Relaxed surfaces of Fe2BPd6 (Fm-3m)

Miller indices refer to the conventional cell with roughly a = 7.9 Å. A slab's termination, or an adsorbate's site, needn't be the most stable one. Unless it was free, the lattice is the bulk crystal's, which may come from another functional.

A (111) slab (6 B, 12 Fe and 36 Pd atoms), relaxed in r2SCAN:
54
Lattice="5.5968 0 0 0 9.7823 0 0 0 25.8203" pbc="T T F"
Pd 1.454 4.225 7.115
Pd 4.143 4.225 7.115
Pd 1.345 9.116 7.115
Pd 4.252 9.116 7.115
Pd 0 1.677 7.169
Pd 2.798 6.568 7.169
Fe 2.798 1.699 7.383
Fe 0 6.59 7.383
B 0 3.407 8.247
B 2.798 8.298 8.247
Fe 0 0.121 9.377
Fe 2.798 5.012 9.377
Pd 2.798 0.136 9.529
Pd 1.426 2.552 9.491
Pd 4.171 2.552 9.491
Pd 0 5.027 9.529
Pd 1.372 7.443 9.491
Pd 4.225 7.443 9.491
Pd 1.434 1.012 11.738
Pd 4.163 1.012 11.738
Pd 2.798 3.405 11.711
Pd 1.365 5.904 11.738
Pd 4.232 5.904 11.738
Pd 0 8.296 11.711
Fe 0 3.422 11.78
Fe 2.798 8.313 11.78
B 0 0.176 12.91
B 2.798 5.067 12.91
Fe 2.798 1.821 14.041
Fe 0 6.712 14.041
Pd 0 1.839 14.109
Pd 1.365 4.231 14.082
Pd 4.232 4.231 14.082
Pd 2.798 6.73 14.109
Pd 1.434 9.122 14.082
Pd 4.163 9.122 14.082
Pd 2.798 0.216 16.291
Pd 1.372 2.691 16.329
Pd 4.225 2.691 16.329
Pd 0 5.107 16.291
Pd 1.426 7.582 16.329
Pd 4.171 7.582 16.329
Fe 0 0.231 16.443
Fe 2.798 5.122 16.443
B 2.798 1.836 17.574
B 0 6.727 17.574
Fe 0 3.544 18.437
Fe 2.798 8.435 18.437
Pd 1.345 1.018 18.705
Pd 4.252 1.018 18.705
Pd 2.798 3.566 18.652
Pd 1.454 5.909 18.705
Pd 4.143 5.909 18.705
Pd 0 8.458 18.652

A (100) slab (4 B, 8 Fe and 24 Pd atoms, net moment 0.7 μB), relaxed in r2SCAN with the first 18 atoms held:
36
Lattice="5.5968 0 0 0 5.5968 0 0 0 28.3608" pbc="T T F"
Pd 0 0 11.233
Fe 2.798 0 11.192
Fe 0 2.798 11.192
Pd 2.798 2.798 11.152
Pd 1.36 1.36 13.198
Pd 4.237 1.36 13.198
B 2.798 2.798 13.198
Pd 1.36 4.237 13.198
Pd 4.237 4.237 13.198
Pd 0 0 15.163
Fe 2.798 0 15.204
Fe 0 2.798 15.204
Pd 2.798 2.798 15.244
B 0 0 17.209
Pd 1.439 1.439 17.209
Pd 4.158 1.439 17.209
Pd 1.439 4.158 17.209
Pd 4.158 4.158 17.209
Pd 0 0 7.137
Pd 2.798 2.798 7.218
Fe 2.798 0 7.324
Fe 0 2.798 7.324
B 0 0 9.145
Pd 1.44 1.44 9.186
Pd 4.156 1.44 9.186
Pd 1.44 4.156 9.186
Pd 4.156 4.156 9.186
Pd 0 0 19.247
Pd 2.798 2.798 19.175
Fe 2.798 0 19.284
Fe 0 2.798 19.284
Pd 1.369 1.369 21.147
Pd 4.228 1.369 21.147
Pd 1.369 4.228 21.147
Pd 4.228 4.228 21.147
B 2.798 2.798 21.299

A (311) slab (10 B, 20 Fe and 60 Pd atoms), relaxed in r2SCAN:
90
Lattice="9.7823 0 0 -3.3781 10.752 0 0 0 25.0658" pbc="T T F"
Pd 7.423 5.21 7.308
Pd 5.734 10.586 7.308
Pd 3.053 2.392 7.403
Pd 2.22 5.013 7.424
Pd 1.364 7.768 7.403
Pd 0.531 10.389 7.424
Fe 7.97 2.409 7.464
Fe 6.281 7.785 7.464
B 4.843 1.437 7.653
B 3.154 6.813 7.653
Pd 0.523 3.029 8.069
Pd -1.166 8.405 8.069
Pd 6.522 0.473 8.306
Pd 5.67 3.196 8.259
Pd 4.833 5.849 8.306
Pd 3.981 8.572 8.259
Fe 1.548 0.416 8.414
Fe -0.141 5.792 8.414
Pd 8.886 1.133 9.646
Fe 3.199 3.869 9.583
Pd 8.044 3.912 9.621
Pd 7.197 6.509 9.646
Fe 1.51 9.245 9.583
Pd 6.355 9.288 9.621
Pd 4.128 1.239 9.654
Pd 2.439 6.615 9.654
B 0.026 2.923 10.032
B -1.663 8.299 10.032
Pd 5.594 4.565 10.645
Pd 3.904 9.941 10.645
Pd 1.673 1.913 10.725
Fe 6.504 1.929 10.71
Pd 0.837 4.669 10.71
Pd -0.016 7.289 10.725
Fe 4.815 7.305 10.71
Pd -0.852 10.044 10.71
Pd 4.026 2.601 12.001
Pd -0.753 2.697 11.98
Fe -1.639 5.35 11.956
Pd 3.184 5.365 11.974
Pd 2.337 7.977 12.001
Pd -2.442 8.073 11.98
Fe -3.328 10.726 11.956
Pd 1.494 10.741 11.974
B 4.891 4.37 12.533
B 3.202 9.746 12.533
Pd 2.442 0.667 13.086
Pd 7.445 0.763 13.065
Fe 1.639 3.39 13.11
Pd 6.599 3.375 13.092
Pd 0.753 6.043 13.086
Pd 5.756 6.139 13.065
Fe -0.05 8.766 13.11
Pd 4.91 8.751 13.092
Pd 0.016 1.451 14.341
Pd -1.673 6.827 14.341
Fe 4.967 1.435 14.356
Pd -0.837 4.071 14.356
Pd 4.189 4.175 14.421
Fe 3.278 6.811 14.356
Pd -2.526 9.447 14.356
Pd 2.5 9.551 14.421
B 1.663 0.44 15.033
B -0.026 5.816 15.033
Pd 7.343 2.125 15.412
Pd 2.585 2.231 15.419
Pd 1.738 4.828 15.445
Pd 5.654 7.501 15.412
Pd 0.896 7.607 15.419
Pd 0.049 10.204 15.445
Fe 6.583 4.87 15.483
Fe 4.894 10.246 15.483
Fe 0.141 2.948 16.652
Fe -1.548 8.324 16.652
Pd 5.801 0.168 16.807
Pd 4.95 2.891 16.76
Pd 4.112 5.544 16.807
Pd 3.26 8.267 16.76
Pd 1.166 0.335 16.997
Pd -0.523 5.711 16.997
B 6.628 1.927 17.413
B 4.939 7.303 17.413
Fe 3.501 0.954 17.602
Pd 7.562 3.727 17.642
Fe 1.812 6.33 17.602
Pd 5.873 9.103 17.642
Pd 8.419 0.972 17.663
Pd 6.73 6.348 17.663
Pd 2.359 3.53 17.758
Pd 0.67 8.906 17.758

A (211) slab (8 B, 16 Fe and 48 Pd atoms, net moment 0.5 μB), relaxed in r2SCAN:
72
Lattice="5.5968 0 0 0 13.7719 0 0 0 27.3679" pbc="T T F"
Pd 1.423 10.554 7.299
Pd 4.173 10.554 7.299
B 0 9.225 7.883
Pd 2.798 12.78 7.945
Pd 2.798 5.638 8.148
Fe 0 12.651 8.211
Fe 0 5.898 8.267
Pd 1.417 8.037 8.712
Pd 4.18 8.037 8.712
Pd 1.342 1.366 8.822
Pd 4.255 1.366 8.822
Pd 0 3.639 9.407
B 2.798 0.169 9.584
Fe 2.798 3.524 9.584
Fe 2.798 10.445 9.56
Pd 0 10.374 9.683
Pd 1.452 5.891 10.476
Pd 4.145 5.891 10.476
Pd 1.373 12.699 10.451
Pd 4.224 12.699 10.451
Pd 2.798 8.188 11.125
Fe 0 1.267 11.202
B 0 4.644 11.185
Fe 0 8.13 11.184
Pd 2.798 1.243 11.33
Pd 1.362 10.487 12.047
Pd 4.235 10.487 12.047
Pd 1.431 3.492 12.061
Pd 4.166 3.492 12.061
B 2.798 9.284 12.845
Pd 0 12.741 12.833
Pd 0 5.825 12.908
Fe 2.798 5.834 12.902
Fe 2.798 12.737 12.894
Pd 1.435 1.315 13.712
Pd 4.162 1.315 13.712
Pd 1.364 8.096 13.656
Pd 4.233 8.096 13.656
B 0 0.127 14.522
Fe 0 3.577 14.466
Pd 2.798 3.585 14.46
Fe 0 10.445 14.473
Pd 2.798 10.441 14.535
Pd 1.367 5.919 15.307
Pd 4.23 5.919 15.307
Pd 1.437 12.695 15.321
Pd 4.16 12.695 15.321
Pd 0 8.167 16.038
Pd 0 1.223 16.243
Fe 2.798 1.28 16.183
B 2.798 4.766 16.183
Fe 2.798 8.144 16.166
Pd 1.346 3.519 16.892
Pd 4.25 3.519 16.892
Pd 1.425 10.483 16.917
Pd 4.171 10.483 16.917
Pd 2.798 12.808 17.685
Fe 0 5.886 17.784
B 0 9.241 17.783
Fe 0 12.737 17.808
Pd 2.798 5.771 17.961
Pd 1.456 8.044 18.546
Pd 4.14 8.044 18.546
Pd 1.382 1.373 18.655
Pd 4.215 1.373 18.655
Fe 2.798 3.512 19.1
Pd 0 3.772 19.22
Fe 2.798 10.531 19.157
Pd 0 10.402 19.423
B 2.798 0.185 19.485
Pd 1.375 12.628 20.069
Pd 4.222 12.628 20.069
